Relaxed structures from a DFT study of Ta on B's site in free-standing monolayer h-BN

They can include metastable forms and reference structures, such as a clean host or a free molecule. Learned potentials proposed many of the starting structures, and made any amorphous part.

A slab (B80N81Ta, charge -1, net moment 3 μB), relaxed in r2SCAN+rVV10:
162
Lattice="22.4948 0 0 -11.2474 19.4811 0 0 0 16" pbc="T T F"
N -2.499 10.101 6.838
N 0 10.101 6.829
N 2.5 10.101 6.84
B -3.749 10.823 6.846
B -1.25 10.822 6.823
B 1.25 10.822 6.824
N -3.749 12.266 6.837
N -1.25 12.266 6.808
N 1.25 12.266 6.81
N 3.75 12.266 6.844
B -2.5 12.988 6.821
B 0 12.987 6.806
B 2.5 12.988 6.827
N -2.5 14.43 6.824
N 0 14.43 6.806
N 2.5 14.43 6.831
B -1.25 15.152 6.818
B 1.251 15.152 6.822
N -1.25 16.595 6.83
N 1.25 16.595 6.835
B 0 17.317 6.839
B 9.996 -0.001 6.88
B 12.499 -0.001 6.884
N 9.996 1.443 6.9
N 12.499 1.443 6.903
B 8.743 2.162 6.938
B 11.248 2.163 6.904
B 13.752 2.162 6.945
N 8.746 3.607 6.943
N 11.248 3.607 6.915
N 13.749 3.607 6.949
B 9.996 4.327 6.926
B 12.499 4.327 6.928
N 7.497 5.771 6.948
N 9.997 5.772 6.925
N 12.498 5.772 6.927
B 6.244 6.49 6.947
B 8.746 6.493 6.931
B 11.248 6.493 6.926
B 13.749 6.493 6.933
N -3.749 7.937 6.901
N -1.25 7.937 6.893
N 1.25 7.937 6.893
N 3.749 7.937 6.9
N 6.248 7.935 6.912
N 8.748 7.937 6.925
N 11.248 7.937 6.932
N 13.747 7.937 6.926
N 16.247 7.935 6.913
B -4.998 8.657 6.893
B -2.499 8.656 6.875
B 0 8.656 6.869
B 2.499 8.656 6.875
B 4.998 8.657 6.893
B 7.497 8.659 6.917
B 9.997 8.661 6.938
B 12.498 8.66 6.938
B 14.998 8.659 6.917
N -4.999 10.101 6.868
N 4.999 10.101 6.872
N 7.499 10.102 6.919
N 14.996 10.102 6.916
B -6.249 10.824 6.894
B 3.749 10.823 6.85
B 6.249 10.824 6.899
N -6.249 12.266 6.902
N 6.249 12.266 6.91
B -5 12.989 6.875
B 5 12.989 6.883
N -4.999 14.43 6.891
N 4.999 14.43 6.902
B -3.751 15.153 6.865
B 3.751 15.153 6.875
N -3.749 16.595 6.886
N 3.749 16.595 6.897
B -2.502 17.317 6.866
B 2.502 17.317 6.874
N -2.499 18.76 6.889
N 0 18.76 6.858
N 2.5 18.759 6.897
B 7.495 -0.001 6.955
B 15 -0.001 6.965
N 7.495 1.442 6.978
N 15.001 1.442 6.987
N 6.246 3.606 7.038
N 16.249 3.606 7.046
B 7.493 4.326 6.975
B 15.002 4.326 6.981
N -2.501 5.775 7.013
N 0 5.776 7.03
N 2.501 5.775 7.01
N 4.997 5.769 6.985
N 14.998 5.771 6.953
N 17.498 5.769 6.99
B -3.747 6.491 6.966
B -1.249 6.491 6.977
B 1.249 6.491 6.975
B 3.747 6.491 6.963
B 16.251 6.49 6.95
N 9.998 10.103 6.962
N 12.497 10.103 6.96
B 8.749 10.828 6.959
B 11.248 10.829 6.992
B 13.746 10.828 6.956
N 8.75 12.269 7.001
N 13.745 12.269 6.997
B -7.499 12.99 6.97
B 7.499 12.99 6.977
N -7.496 14.427 7.017
N 7.496 14.427 7.025
B -6.25 15.154 6.977
B 6.251 15.154 6.987
N -6.246 16.593 7.029
N 6.246 16.593 7.04
B -5.002 17.317 6.971
B 5.002 17.317 6.982
N -4.996 18.759 7.005
N 4.996 18.759 7.016
B 6.238 2.16 7.063
B 16.257 2.161 7.072
B 2.498 4.332 7.15
B 4.99 4.322 7.066
B 17.505 4.322 7.072
N 11.248 12.268 7.058
B 10 12.998 7.084
B 12.495 12.998 7.081
B -6.247 19.478 7.148
N 4.996 1.443 7.177
N 17.499 1.443 7.187
N 3.748 3.605 7.179
N 18.748 3.605 7.186
B -2.498 4.332 7.154
B 0 4.333 7.201
N 9.999 14.433 7.197
N 12.496 14.433 7.194
B -8.745 15.152 7.159
B 8.745 15.151 7.165
B -7.495 17.314 7.202
B 7.495 17.314 7.211
B 6.247 19.478 7.158
B 3.734 2.155 7.311
B 18.762 2.155 7.319
N -1.258 3.629 7.278
N 1.258 3.629 7.276
B 11.248 15.17 7.326
N -8.733 16.577 7.282
N 8.734 16.577 7.288
N -7.476 18.756 7.276
N 7.476 18.756 7.285
N 2.505 1.446 7.575
N 19.991 1.446 7.581
B -1.244 2.211 7.629
B 1.245 2.211 7.626
N 11.248 16.589 7.586
B -9.954 17.298 7.633
B 9.956 17.298 7.636
B -8.71 19.454 7.627
B 8.711 19.454 7.633
N 0.001 1.637 8.002
N -9.829 18.664 8.005
N 9.831 18.664 8.008
Ta 0.002 0.002 9.194

A slab (B80N81Ta, charge -1, net moment 3 μB), relaxed in HSE06:
162
Lattice="22.4557 0 0 -11.2278 19.4472 0 0 0 16" pbc="T T F"
N -2.495 10.083 6.812
N 0 10.083 6.798
N 2.495 10.083 6.812
B -3.743 10.804 6.823
B -1.248 10.802 6.79
B 1.248 10.802 6.79
B 3.743 10.804 6.823
N -3.743 12.245 6.811
N -1.248 12.244 6.77
N 1.248 12.244 6.77
N 3.743 12.245 6.811
B -2.496 12.965 6.79
B 0 12.965 6.768
B 2.496 12.965 6.79
N -2.496 14.406 6.799
N 0 14.406 6.772
N 2.496 14.406 6.798
B -1.249 15.126 6.793
B 1.249 15.126 6.793
N -1.248 16.567 6.818
N 1.248 16.567 6.817
B 0 17.287 6.83
B 9.979 0 6.895
B 12.477 0 6.894
N 9.979 1.441 6.925
N 12.477 1.441 6.924
B 11.228 2.159 6.93
N 11.228 3.601 6.944
B 11.228 6.482 6.947
N -3.743 7.922 6.894
N -1.247 7.922 6.882
N 1.247 7.922 6.882
N 3.743 7.922 6.895
N 6.237 7.921 6.916
N 8.732 7.923 6.936
N 11.228 7.924 6.946
N 13.723 7.923 6.936
N 16.219 7.922 6.915
B -4.989 8.642 6.886
B -2.494 8.64 6.86
B 0 8.64 6.852
B 2.494 8.64 6.86
B 4.989 8.642 6.887
B 7.484 8.644 6.92
B 9.98 8.646 6.946
B 12.476 8.646 6.946
B 14.972 8.644 6.919
N -4.99 10.083 6.854
N 4.99 10.083 6.854
N 7.486 10.085 6.912
N 14.97 10.085 6.912
B -6.238 10.806 6.883
B 6.238 10.806 6.884
N -6.238 12.245 6.89
N 6.238 12.245 6.89
B -4.992 12.967 6.858
B 4.992 12.967 6.858
N -4.991 14.406 6.88
N 4.991 14.406 6.88
B -3.745 15.127 6.852
B 3.745 15.127 6.852
N -3.743 16.567 6.885
N 3.743 16.567 6.884
B -2.498 17.287 6.865
B 2.498 17.287 6.864
N -2.495 18.727 6.901
N 0 18.727 6.864
N 2.495 18.727 6.9
B 7.482 -0.001 6.976
B 14.974 -0.001 6.975
N 7.481 1.44 7.006
N 14.974 1.44 7.005
B 8.727 2.159 6.967
B 13.728 2.159 6.966
N 8.731 3.601 6.974
N 13.725 3.601 6.973
B 7.48 4.318 7.003
B 9.978 4.32 6.955
B 12.477 4.32 6.954
B 14.976 4.318 7.002
N -2.496 5.765 7.023
N 0 5.765 7.04
N 2.496 5.765 7.022
N 4.988 5.759 7.002
N 7.484 5.761 6.971
N 9.98 5.762 6.951
N 12.476 5.762 6.95
N 14.972 5.761 6.97
N 17.468 5.759 7.001
B -3.74 6.48 6.971
B -1.246 6.479 6.98
B 1.246 6.479 6.98
B 3.74 6.48 6.971
B 6.233 6.479 6.961
B 8.73 6.481 6.951
B 13.725 6.482 6.95
B 16.223 6.479 6.96
N 9.981 10.086 6.962
N 12.475 10.086 6.962
B 8.734 10.81 6.954
B 11.228 10.811 6.991
B 13.722 10.81 6.954
N 8.734 12.248 6.993
N 13.721 12.248 6.993
B -7.486 12.968 6.965
B 7.486 12.968 6.965
N -7.483 14.403 7.016
N 7.483 14.403 7.017
B -6.24 15.128 6.976
B 6.24 15.128 6.976
N -6.235 16.565 7.039
N 6.235 16.565 7.039
B -4.993 17.287 6.981
B 4.993 17.287 6.98
N -4.987 18.727 7.025
N 4.987 18.727 7.025
B 6.227 2.157 7.092
B 16.229 2.157 7.092
N 6.235 3.6 7.067
N 16.22 3.6 7.066
B 4.981 4.314 7.09
B 17.475 4.314 7.09
N 11.228 12.248 7.054
B 9.982 12.977 7.08
B 12.473 12.977 7.08
N 4.987 1.44 7.207
N 17.468 1.44 7.207
N 3.741 3.599 7.205
N 18.715 3.599 7.206
B -2.493 4.325 7.173
B 0 4.326 7.223
B 2.493 4.324 7.172
N 9.981 14.408 7.197
N 12.474 14.408 7.196
B -8.729 15.126 7.165
B 8.729 15.126 7.166
B -7.482 17.284 7.22
B 7.482 17.284 7.221
B -6.236 19.444 7.174
B 6.236 19.444 7.174
B 3.726 2.151 7.34
B 18.73 2.151 7.341
N -1.256 3.623 7.304
N 1.256 3.623 7.303
B 11.228 15.145 7.331
N -8.718 16.548 7.298
N 8.718 16.548 7.299
N -7.462 18.723 7.303
N 7.462 18.723 7.303
N 2.5 1.443 7.603
N 19.955 1.443 7.605
N 11.228 16.56 7.598
B -1.242 2.208 7.658
B 1.242 2.207 7.657
B -9.937 17.267 7.654
B 9.937 17.268 7.654
B -8.695 19.418 7.657
B 8.695 19.418 7.658
N 0 1.636 8.036
N -9.81 18.628 8.035
N 9.811 18.628 8.036
Ta 0.002 0.001 9.232

A slab (B80N81Ta, charge -2, net moment 2 μB), relaxed in r2SCAN+rVV10:
162
Lattice="22.4948 0 0 -11.2474 19.4811 0 0 0 16" pbc="T T F"
N -2.5 10.101 6.83
N 0 10.101 6.818
N 2.5 10.101 6.83
B -3.749 10.822 6.839
B -1.25 10.822 6.812
B 1.25 10.822 6.812
B 3.75 10.822 6.84
N -3.75 12.266 6.83
N -1.25 12.266 6.795
N 1.25 12.266 6.795
N 3.75 12.266 6.83
B -2.5 12.988 6.812
B 0 12.987 6.792
B 2.501 12.988 6.812
N -2.5 14.431 6.818
N 0 14.431 6.795
N 2.5 14.431 6.818
B -1.25 15.152 6.812
B 1.251 15.152 6.812
N -1.25 16.595 6.831
N 1.25 16.595 6.831
B 0 17.317 6.84
B 9.996 0 6.893
B 12.499 0 6.892
N 9.996 1.443 6.916
N 12.499 1.443 6.916
B 11.248 2.163 6.919
N 11.247 3.607 6.93
B 9.996 4.328 6.94
B 12.499 4.327 6.94
N 9.997 5.772 6.937
N 12.498 5.772 6.937
B 8.746 6.493 6.94
B 11.247 6.493 6.935
B 13.749 6.493 6.94
N -3.749 7.936 6.9
N -1.25 7.936 6.892
N 1.25 7.936 6.892
N 3.749 7.936 6.901
N 6.248 7.935 6.915
N 8.748 7.937 6.929
N 11.247 7.937 6.936
N 13.747 7.937 6.929
N 16.247 7.935 6.915
B -4.998 8.657 6.891
B -2.499 8.656 6.871
B 0 8.656 6.865
B 2.499 8.656 6.872
B 4.998 8.657 6.892
B 7.497 8.659 6.918
B 9.997 8.66 6.939
B 12.498 8.66 6.939
B 14.998 8.658 6.918
N -4.999 10.101 6.865
N 4.999 10.101 6.865
N 7.499 10.102 6.915
N 14.996 10.102 6.914
B -6.249 10.824 6.891
B 6.249 10.824 6.891
N -6.249 12.266 6.9
N 6.249 12.266 6.9
B -5 12.989 6.871
B 5 12.989 6.871
N -4.999 14.431 6.891
N 4.999 14.43 6.892
B -3.751 15.153 6.865
B 3.751 15.153 6.865
N -3.75 16.595 6.892
N 3.75 16.595 6.892
B -2.502 17.317 6.872
B 2.502 17.317 6.872
N -2.5 18.76 6.901
N 0 18.76 6.866
N 2.5 18.76 6.901
B 7.495 -0.001 6.97
B 15 -0.001 6.97
N 7.495 1.443 6.996
N 15.001 1.443 6.995
B 8.743 2.163 6.956
B 13.752 2.163 6.955
N 8.746 3.607 6.96
N 13.749 3.607 6.96
B 7.493 4.326 6.99
B 15.002 4.326 6.989
N -2.501 5.775 7.019
N 0 5.775 7.038
N 2.501 5.775 7.02
N 4.997 5.769 6.996
N 7.497 5.771 6.96
N 14.998 5.771 6.96
N 17.498 5.769 6.995
B -3.747 6.491 6.97
B -1.249 6.491 6.981
B 1.249 6.491 6.981
B 3.747 6.492 6.97
B 6.245 6.49 6.955
B 16.25 6.49 6.954
N 9.998 10.103 6.959
N 12.497 10.103 6.959
B 8.749 10.828 6.954
B 11.247 10.828 6.988
B 13.746 10.828 6.954
N 8.75 12.269 6.994
N 13.745 12.269 6.994
B -7.499 12.99 6.969
B 7.499 12.99 6.969
N -7.497 14.428 7.019
N 7.497 14.428 7.019
B -6.251 15.154 6.98
B 6.25 15.154 6.98
N -6.246 16.593 7.037
N 6.246 16.593 7.037
B -5.002 17.317 6.98
B 5.002 17.317 6.98
N -4.996 18.759 7.02
N 4.996 18.759 7.019
B 6.238 2.161 7.081
B 16.257 2.161 7.08
N 6.246 3.606 7.056
N 16.249 3.606 7.054
B 4.991 4.322 7.081
B 17.504 4.322 7.08
N 11.247 12.268 7.053
B 10 12.998 7.079
B 12.495 12.998 7.079
N 4.996 1.443 7.196
N 17.499 1.442 7.194
N 3.748 3.605 7.197
N 18.748 3.605 7.195
B -2.498 4.332 7.163
B 0 4.333 7.214
B 2.498 4.332 7.165
N 9.999 14.433 7.195
N 12.496 14.433 7.195
B -8.745 15.152 7.163
B 8.745 15.151 7.163
B -7.495 17.315 7.213
B 7.495 17.314 7.212
B -6.247 19.478 7.164
B 6.247 19.478 7.163
B 3.734 2.156 7.33
B 18.761 2.155 7.328
N -1.258 3.628 7.291
N 1.258 3.628 7.292
B 11.247 15.169 7.329
N -8.734 16.578 7.291
N 8.734 16.577 7.29
N -7.476 18.756 7.29
N 7.476 18.756 7.29
N 2.505 1.446 7.596
N 19.99 1.446 7.594
B -1.245 2.211 7.644
B 1.245 2.211 7.645
N 11.247 16.589 7.595
B -9.955 17.297 7.645
B 9.955 17.297 7.644
B -8.711 19.453 7.645
B 8.71 19.453 7.644
N 0 1.637 8.021
N -9.829 18.662 8.024
N 9.829 18.662 8.022
Ta -0.001 0.002 9.208

A slab (B80N81Ta, charge -2, net moment 4 μB), relaxed in r2SCAN+rVV10:
162
Lattice="22.4948 0 0 -11.2474 19.4811 0 0 0 16" pbc="T T F"
N -2.5 10.1 6.824
N 0 10.1 6.809
N 2.5 10.1 6.823
B -3.75 10.822 6.835
B -1.25 10.821 6.802
B 1.25 10.821 6.802
B 3.75 10.822 6.834
N -3.75 12.266 6.824
N -1.25 12.265 6.783
N 1.25 12.265 6.783
N 3.75 12.266 6.823
B -2.501 12.988 6.802
B 0 12.987 6.779
B 2.501 12.988 6.802
N -2.5 14.431 6.81
N 0 14.431 6.783
N 2.5 14.431 6.809
B -1.251 15.153 6.802
B 1.251 15.153 6.802
N -1.25 16.595 6.824
N 1.25 16.595 6.823
B 0 17.317 6.834
B 9.996 0 6.894
B 12.499 0 6.894
N 9.996 1.443 6.921
N 12.499 1.443 6.921
B 11.247 2.163 6.925
N 11.247 3.607 6.939
B 9.996 4.328 6.95
B 12.499 4.328 6.95
N 9.997 5.772 6.947
N 12.498 5.772 6.947
B 8.746 6.493 6.95
B 11.247 6.494 6.945
B 13.749 6.493 6.95
N -3.749 7.936 6.903
N -1.25 7.936 6.891
N 1.25 7.936 6.891
N 3.749 7.936 6.902
N 6.248 7.935 6.921
N 8.748 7.937 6.939
N 11.247 7.937 6.947
N 13.747 7.937 6.939
N 16.247 7.935 6.921
B -4.998 8.657 6.894
B -2.499 8.656 6.87
B 0 8.655 6.861
B 2.499 8.656 6.869
B 4.998 8.657 6.894
B 7.497 8.659 6.925
B 9.997 8.66 6.95
B 14.998 8.659 6.925
N -4.999 10.101 6.865
N 4.999 10.101 6.864
N 7.499 10.102 6.921
N 14.996 10.102 6.921
B -6.249 10.824 6.894
B 6.249 10.824 6.894
N -6.249 12.266 6.903
N 6.249 12.266 6.902
B -5 12.989 6.87
B 5.001 12.989 6.869
N -4.999 14.431 6.891
N 5 14.431 6.891
B -3.752 15.153 6.861
B 3.752 15.153 6.861
N -3.75 16.595 6.891
N 3.75 16.595 6.891
B -2.502 17.317 6.87
B 2.502 17.317 6.869
N -2.5 18.76 6.903
N 0 18.76 6.864
N 2.5 18.76 6.902
B 7.495 -0.001 6.977
B 15 -0.001 6.976
N 7.494 1.443 7.005
N 15.001 1.443 7.005
B 8.743 2.163 6.963
B 13.752 2.163 6.963
N 8.746 3.607 6.97
N 13.749 3.607 6.97
B 7.493 4.326 7
B 15.002 4.326 7
N -2.501 5.775 7.028
N 0 5.775 7.046
N 2.501 5.775 7.028
N 4.997 5.769 7.005
N 7.497 5.771 6.97
N 14.998 5.771 6.97
N 17.498 5.769 7.005
B -3.747 6.491 6.977
B -1.249 6.491 6.986
B 1.249 6.491 6.986
B 3.747 6.491 6.976
B 6.245 6.49 6.963
B 16.25 6.49 6.964
B 12.498 8.66 6.95
N 9.998 10.103 6.97
N 12.497 10.103 6.97
B 8.749 10.828 6.964
B 11.247 10.829 7.001
B 13.746 10.828 6.964
N 8.75 12.269 7.005
N 13.745 12.269 7.005
B -7.499 12.99 6.977
B 7.499 12.99 6.977
N -7.496 14.428 7.028
N 7.497 14.428 7.028
B -6.25 15.154 6.986
B 6.251 15.154 6.986
N -6.246 16.593 7.046
N 6.246 16.593 7.046
B -5.002 17.317 6.986
B 5.002 17.317 6.986
N -4.996 18.759 7.028
N 4.996 18.759 7.028
B 6.239 2.161 7.092
B 16.256 2.161 7.092
N 6.246 3.606 7.067
N 16.249 3.606 7.067
B 4.991 4.322 7.092
B 17.504 4.322 7.092
N 11.247 12.268 7.067
B 10 12.998 7.093
B 12.495 12.998 7.093
N 4.996 1.443 7.21
N 17.499 1.443 7.209
N 3.748 3.605 7.21
N 18.747 3.605 7.21
B -2.498 4.332 7.177
B 0 4.334 7.227
B 2.498 4.332 7.177
N 9.999 14.433 7.21
N 12.496 14.433 7.21
B -8.744 15.151 7.177
B 8.745 15.151 7.177
B -7.494 17.314 7.227
B 7.494 17.314 7.227
B -6.246 19.478 7.177
B 6.246 19.478 7.177
B 3.734 2.156 7.344
B 18.761 2.156 7.344
N -1.258 3.629 7.307
N 1.258 3.629 7.306
B 11.247 15.169 7.345
N -8.733 16.577 7.307
N 8.734 16.577 7.307
N -7.475 18.756 7.307
N 7.475 18.756 7.306
N 2.505 1.446 7.61
N 19.99 1.446 7.61
N 11.247 16.588 7.61
B -1.245 2.212 7.66
B 1.245 2.212 7.66
B -9.954 17.296 7.66
B 9.954 17.296 7.66
B -8.709 19.453 7.66
B 8.709 19.453 7.66
N 0 1.638 8.037
N -9.829 18.662 8.037
N 9.828 18.662 8.037
Ta 0 0 9.221

A slab (B80N81Ta, charge -2, net moment 2 μB), relaxed in HSE06:
162
Lattice="22.4557 0 0 -11.2278 19.4472 0 0 0 16" pbc="T T F"
B 0 8.639 6.849
N -4.991 10.083 6.848
N -2.495 10.083 6.811
N 0 10.083 6.801
N 2.495 10.083 6.816
B -3.744 10.803 6.821
B -1.248 10.802 6.794
B 1.248 10.802 6.797
B 3.744 10.803 6.829
N -3.744 12.244 6.811
N -1.248 12.244 6.776
N 1.248 12.244 6.78
N 3.743 12.244 6.822
B -2.497 12.965 6.793
B 0 12.965 6.776
B 2.497 12.965 6.802
N -2.496 14.406 6.8
N 0 14.405 6.78
N 2.496 14.406 6.81
B -3.746 15.127 6.848
B -1.249 15.127 6.796
B 1.249 15.127 6.801
N -1.248 16.567 6.815
N 1.248 16.567 6.821
B 0 17.288 6.828
B 9.979 0.001 6.878
B 12.477 0.001 6.884
N 9.979 1.44 6.902
N 12.477 1.44 6.907
B 8.728 2.16 6.941
B 11.228 2.161 6.907
B 13.728 2.16 6.949
N 8.731 3.6 6.946
N 11.228 3.601 6.919
B 9.979 4.321 6.927
B 12.477 4.321 6.93
N 7.484 5.761 6.947
N 9.98 5.762 6.925
N 12.476 5.762 6.927
B 6.234 6.478 6.942
B 8.731 6.481 6.928
B 11.228 6.482 6.923
B 13.724 6.481 6.93
B 16.221 6.478 6.945
N -3.743 7.922 6.886
N -1.248 7.922 6.876
N 1.247 7.922 6.876
N 3.743 7.922 6.886
N 6.237 7.921 6.903
N 8.733 7.923 6.92
N 11.228 7.923 6.927
N 13.723 7.923 6.918
N 16.219 7.921 6.902
B -4.99 8.641 6.877
B -2.495 8.64 6.856
B 2.495 8.64 6.857
B 4.99 8.641 6.88
B 7.485 8.643 6.908
B 9.98 8.645 6.931
B 12.475 8.645 6.929
B 14.97 8.643 6.905
N 4.991 10.083 6.855
N 7.486 10.085 6.908
N 14.97 10.085 6.902
B -6.239 10.805 6.876
B 6.239 10.805 6.885
B 8.735 10.809 6.95
B 13.721 10.809 6.944
N -6.238 12.245 6.885
N 6.238 12.245 6.897
B -4.993 12.966 6.854
B 4.993 12.966 6.868
N -4.991 14.406 6.875
N 4.991 14.405 6.891
B 3.746 15.127 6.862
N -3.743 16.566 6.875
N 3.743 16.566 6.89
B -2.498 17.288 6.856
B 2.498 17.288 6.867
N -2.496 18.727 6.885
N 0 18.727 6.854
N 2.496 18.727 6.896
B 7.482 0 6.955
B 14.974 0 6.969
N 7.481 1.44 6.98
N 14.975 1.44 6.993
N 6.235 3.6 7.039
N 13.725 3.6 6.953
N 16.221 3.6 7.05
B 7.48 4.319 6.975
B 14.975 4.319 6.983
N -2.496 5.764 7.011
N 0 5.764 7.028
N 2.496 5.764 7.007
N 4.988 5.758 6.981
N 14.972 5.761 6.951
N 17.468 5.758 6.987
B -3.741 6.479 6.959
B -1.247 6.478 6.97
B 1.247 6.478 6.968
B 3.741 6.479 6.956
N 9.981 10.086 6.953
N 12.475 10.086 6.95
B 11.228 10.809 6.982
N 8.735 12.248 6.994
N 11.228 12.247 7.049
N 13.721 12.248 6.985
B -7.487 12.968 6.958
B 7.487 12.967 6.97
N -7.484 14.403 7.008
N 7.483 14.403 7.023
B -6.241 15.128 6.968
B 6.24 15.128 6.984
N -6.236 16.565 7.025
N 6.235 16.564 7.043
B -4.994 17.287 6.966
B 4.994 17.287 6.984
N -4.988 18.727 7.005
N 4.987 18.726 7.022
B 6.227 2.157 7.066
B 16.228 2.157 7.079
B 4.982 4.314 7.066
B 17.474 4.314 7.075
B 9.983 12.975 7.079
B 12.473 12.975 7.074
N 4.987 1.44 7.182
N 17.469 1.44 7.197
N 3.741 3.598 7.183
N 18.715 3.598 7.193
B -2.494 4.324 7.16
B 0 4.325 7.209
B 2.494 4.324 7.154
N 9.982 14.408 7.197
N 12.474 14.408 7.191
B -8.73 15.125 7.158
B 8.73 15.125 7.169
B -7.482 17.284 7.206
B 7.482 17.284 7.222
B -6.236 19.445 7.152
B 6.236 19.445 7.169
B 3.727 2.151 7.318
B 18.729 2.151 7.33
N -1.256 3.622 7.291
N 1.256 3.622 7.286
B 11.228 15.144 7.329
N -8.718 16.548 7.289
N 8.719 16.548 7.3
N -7.463 18.723 7.284
N 7.463 18.723 7.3
N 2.501 1.443 7.586
N 19.956 1.444 7.596
B -1.241 2.208 7.648
B 1.243 2.208 7.643
N 11.228 16.56 7.595
B -9.936 17.268 7.646
B -8.694 19.419 7.641
B 9.938 17.268 7.652
B 8.696 19.419 7.653
N 0.001 1.637 8.026
N -9.81 18.63 8.025
N 9.812 18.63 8.032
Ta 0.004 0.002 9.224

A slab (B80N81Ta, charge +2), relaxed in rev-vdW-DF2:
162
Lattice="22.5838 0 0 -11.2919 19.5581 0 0 0 16" pbc="T T F"
B 10.041 0.004 7.046
B 12.543 0.004 7.046
N 10.037 1.451 7.039
N 12.546 1.451 7.038
B 11.292 2.177 7.024
N 8.783 3.623 7.048
N 11.292 3.623 7.01
N 13.8 3.623 7.047
B 10.04 4.349 7.014
B 12.544 4.349 7.013
N 7.53 5.795 7.048
N 10.038 5.795 7.001
N 12.546 5.795 7
N 15.054 5.795 7.046
B 8.786 6.52 7.014
B 11.292 6.519 6.995
B 13.798 6.52 7.013
N 6.275 7.967 7.039
N 8.784 7.967 7.01
N 11.292 7.968 7
N 13.8 7.967 7.009
N 16.309 7.967 7.037
B 5.023 8.694 7.047
B 7.531 8.691 7.024
B 10.038 8.689 7.013
B 12.545 8.689 7.013
B 15.053 8.691 7.022
B 17.56 8.694 7.045
N -5.02 10.14 7.033
N -2.51 10.14 7.038
N 0 10.139 7.044
N 2.511 10.14 7.04
N 5.02 10.14 7.035
N 7.53 10.14 7.038
N 10.038 10.14 7.047
N 12.546 10.14 7.046
N 15.054 10.14 7.037
B -3.766 10.865 7.033
B -1.255 10.866 7.031
B 1.256 10.866 7.032
B 3.766 10.865 7.034
B 6.275 10.861 7.046
B 16.309 10.861 7.045
N -3.766 12.314 7.038
N -1.255 12.314 7.019
N 1.255 12.314 7.019
N 3.766 12.314 7.039
B -2.509 13.038 7.031
B 0 13.039 7.017
B 2.509 13.038 7.031
N -2.511 14.488 7.043
N 0 14.488 7.019
N 2.511 14.488 7.043
B -1.254 15.212 7.031
B 1.254 15.212 7.031
N -1.255 16.662 7.039
N 1.255 16.662 7.039
B 0 17.387 7.034
N 0 18.836 7.035
B 7.541 0.005 7.136
B 15.042 0.005 7.136
N 7.529 1.451 7.129
N 15.055 1.451 7.129
B 8.788 2.178 7.067
B 13.795 2.178 7.066
B 7.536 4.351 7.079
B 15.048 4.351 7.078
N 5.021 5.795 7.13
N 17.562 5.795 7.128
B 3.775 6.529 7.137
B 6.28 6.522 7.067
B 16.304 6.522 7.065
B 18.809 6.529 7.135
N -3.767 7.968 7.077
N -1.256 7.967 7.113
N 1.256 7.967 7.114
N 3.767 7.969 7.079
B -2.513 8.696 7.073
B 0 8.696 7.088
B 2.513 8.696 7.074
B 8.784 10.858 7.065
B 11.292 10.857 7.077
B 13.8 10.858 7.065
N -6.274 12.312 7.077
N 6.274 12.312 7.078
N 8.784 12.312 7.128
N 13.799 12.312 7.128
B -5.018 13.034 7.073
B 5.018 13.034 7.073
B 7.525 13.025 7.135
B 15.059 13.025 7.135
N -5.02 14.487 7.113
N 5.02 14.487 7.112
B -3.76 15.21 7.088
B 3.76 15.21 7.087
N -3.764 16.662 7.113
N 3.764 16.662 7.113
B -2.504 17.387 7.074
B 2.504 17.387 7.073
N -2.508 18.836 7.079
N 2.508 18.836 7.078
B 6.288 2.181 7.198
B 16.296 2.181 7.198
N 6.276 3.623 7.158
N 16.308 3.624 7.157
B 5.033 4.355 7.198
B 17.551 4.355 7.198
N -2.515 5.801 7.215
N 2.515 5.801 7.216
B -1.261 6.531 7.197
B 1.261 6.531 7.197
N 11.292 12.311 7.157
B 10.037 13.022 7.197
B 12.547 13.022 7.197
N -7.526 14.48 7.215
N 7.526 14.48 7.214
B -6.266 15.201 7.196
B 6.266 15.201 7.196
B -5.005 17.384 7.196
B 5.005 17.384 7.196
N -5.011 18.836 7.215
N 5.011 18.836 7.215
B 5.054 0.007 7.333
B 17.529 0.007 7.334
N 5.023 1.452 7.325
N 17.56 1.452 7.326
N 3.769 3.624 7.326
N 18.814 3.624 7.326
B 2.533 4.374 7.334
B 20.051 4.374 7.334
N 0 5.799 7.268
N 10.038 14.482 7.325
N 12.546 14.482 7.325
B 8.771 15.177 7.333
B 13.813 15.177 7.333
N -6.27 16.659 7.267
N 6.27 16.659 7.266
B 3.792 2.189 7.427
B 18.792 2.189 7.428
B 0 4.379 7.419
B 11.292 15.18 7.426
B -7.499 17.368 7.417
B 7.499 17.368 7.418
N -1.267 3.649 7.485
N 1.267 3.649 7.485
N -8.766 16.636 7.484
N 8.766 16.636 7.484
N -7.499 18.831 7.484
N 7.498 18.831 7.485
B 2.606 0.007 7.719
B 19.977 0.007 7.72
N 2.519 1.454 7.671
N 20.065 1.454 7.673
B 1.309 2.254 7.719
B 21.275 2.254 7.72
N 11.292 16.65 7.672
B 9.994 17.297 7.719
B 12.589 17.297 7.719
N 0 1.619 8.08
N -9.89 18.749 8.079
N 9.89 18.748 8.08
Ta 0 0 9.005
